Crystal record: K3RbCd2Cl4Br4 (Amm2)

This crystal was built from Rb2CdCl2Br2 (I4/mmm; itself a constructed crystal) by replacing 75% of the Rb by K in an ordered pattern.

Structure relaxed by HSE06 in the program VASP. Relaxed separately: r2SCAN (VASP) and the machine-learned potential PET-OMAD-S+D3(BJ).

Computing times, on virtual CPUs of a shared Intel Xeon server
Method | k-points | One run
HSE06 (VASP) | 2×2×2 | 4.5 min on 8 CPUs
r2SCAN (VASP) | 4×4×4 | 4 min on 6 CPUs
MS1 (VASP) | 4×4×4 | 2.8 min on 8 CPUs
HSEsol (VASP) | 2×2×2 | 2.5 min on 12 CPUs
PET-OMAD-S+D3(BJ) | n/a | under 1 s on 1 CPU
One run is the wall time to compute the 14-atom cell from scratch, at fixed geometry with those k-points, plus any analysis of its bands, orbitals and charges, which differs between methods. Semilocal runs correct the energies, forces and stresses of HSE06 (VASP) for a coarse k-mesh, and a single run's time leaves them out.

A machine-learned potential finds that this structure, once disturbed, distorts and gains at least 5 meV per atom. The formation energy's elemental references include the Br2 molecule. The HSE06 k-mesh is coarse, which can put its gap about 0.05 eV off.

The crystal is orthorhombic (Amm2). Its primitive cell in POSCAR format:
K3RbCd2Cl4Br4
1.0
-5.2625 5.2625 0
-5.2616 -5.2616 0
2.6308 2.6308 8.314
Cl Br K Rb Cd
4 4 3 1 2
Direct
0.7478 0.2474 0.9979
0.2522 0.7505 0.9979
0.2522 0.2474 0.9979
0.7478 0.7505 0.9979
0 0.1651 0.3301
0.5 0.6646 0.3291
0.5 0.3346 0.6692
0 0.8378 0.6757
0 0.3659 0.7319
0.5 0.8654 0.7308
0.5 0.1341 0.2682
0 0.636 0.2719
0 0.0012 0.0024
0.5 0.4996 0.9991

Band gap (eV): HSE06 gives 4.06, r2SCAN gives 3.42
Formation energy (eV/atom): HSE06 gives −1.631, r2SCAN gives −1.783, PET-OMAD-S+D3(BJ) gives −1.650
Volume per atom (Å³): HSE06 gives 32.89, r2SCAN gives 32.16, PET-OMAD-S+D3(BJ) gives 29.92
Harmonic-mean electron mass (m_e): r2SCAN gives 0.467

In HSE06 the gap is nearly direct in this ordered cell; the valence edge is mainly Br p and Cl p; the conduction edge is mainly Cd s.

At 0 K, PET-OMAD-S+D3(BJ) finds it unstable, with imaginary vibration at the zone centre (down to 32i cm⁻¹).